Relaxed structures: Pm-3m SrTiO3(110) on Fd-3m Ge(110)

1 cell of SrTiO3(110) on 1 of Ge(110), with [001] along [1-10]; the film is strained by +2.5% and +2.5% in the plane and −1.4% along its normal. The learned potential PET-MAD placed the film on the substrate, for up to three pairs of terminations. DFT then relaxed up to 6 Å on each side of the interface, with the rest of the substrate held and the rest of the film rigid, and the same atoms of each slab alone.

The interface (22 Ge, 2 H, 21 O, 7 Sr and 7 Ti atoms), relaxed in r2SCAN+rVV10:
59
Lattice="4.0008 0 0 0 5.658 0 0 0 56" pbc="T T F"
H 0.011 1.942 7.311
H 2.002 5.136 7.307
Ge 0.004 2.852 8.553
Ge 2.004 4.229 8.553
Ge 2.004 0.001 10.525
Ge 0.004 1.418 10.524
Ge 0.002 2.829 12.527
Ge 2.003 4.246 12.526
Ge 2 0 14.527
Ge 0 1.415 14.527
Ge 0 2.829 16.528
Ge 2 4.244 16.528
Ge 2 0 18.528
Ge 0 1.415 18.528
Ge 0 2.829 20.529
Ge 2 4.244 20.529
Ge 2 0 22.529
Ge 0 1.415 22.529
Ge 3.999 2.829 24.548
Ge 1.999 4.247 24.523
Ge 3.998 1.385 26.527
Ge 1.997 5.626 26.556
Ge 4 2.976 28.425
Ge 1.997 4.422 28.67
O 0.043 2.062 30.091
Sr 2.116 0.697 31.238
Ti 0.203 3.319 31.508
O 2.036 3.376 31.596
O 0.054 5.087 32.347
O 0.063 2.108 32.847
Ti 0.162 0.419 34.023
O 2.048 0.463 34.02
Sr 2.118 3.208 34.151
O 0.082 4.606 35.257
O 0.072 1.782 35.443
Sr 2.092 0.42 36.757
Ti 0.091 3.249 36.757
O 2.092 3.249 36.757
O 0.091 1.835 38.118
O 0.091 4.664 38.118
Ti 0.091 0.42 39.479
O 2.092 0.42 39.479
Sr 2.092 3.249 39.479
O 0.091 1.835 40.84
O 0.091 4.664 40.84
Sr 2.092 0.42 42.2
Ti 0.091 3.249 42.2
O 2.092 3.249 42.2
O 0.091 1.835 43.561
O 0.091 4.664 43.561
Ti 0.108 0.356 44.929
O 2.087 0.433 44.918
Sr 2.099 3.203 44.89
O 0.095 2.046 46.107
O 0.09 4.922 46.442
Sr 2.096 0.352 47.63
Ti 0.103 2.974 47.644
O 2.089 3.399 47.704
O 0.093 1.584 48.685

The strained slab of Pm-3m SrTiO3(110) alone (21 O, 7 Sr and 7 Ti atoms), relaxed in r2SCAN+rVV10:
35
Lattice="4.0008 0 0 0 5.658 0 0 0 32" pbc="T T F"
O 0.088 1.698 6.814
Sr 2.082 0.455 7.824
O 2.097 3.466 7.828
Ti 0.08 3.075 7.875
O 0.098 5.021 8.984
O 0.094 2.133 9.412
Ti 0.021 0.411 10.531
O 2.118 0.498 10.543
Sr 2.073 3.263 10.597
O 0.096 4.656 11.823
O 0.102 1.837 11.982
Sr 2.089 0.438 13.267
Ti 0.089 3.267 13.267
O 2.089 3.267 13.267
O 0.089 1.852 14.628
O 0.089 4.681 14.628
Ti 0.089 0.438 15.989
O 2.089 0.438 15.989
Sr 2.089 3.267 15.989
O 0.089 1.852 17.35
O 0.089 4.681 17.35
Sr 2.089 0.438 18.71
Ti 0.089 3.267 18.71
O 2.089 3.267 18.71
O 0.089 1.852 20.071
O 0.089 4.681 20.071
Ti 0.106 0.373 21.439
O 2.085 0.451 21.428
Sr 2.097 3.221 21.4
O 0.092 2.063 22.618
O 0.087 4.939 22.952
Sr 2.094 0.369 24.14
Ti 0.1 2.991 24.154
O 2.087 3.416 24.214
O 0.09 1.601 25.195
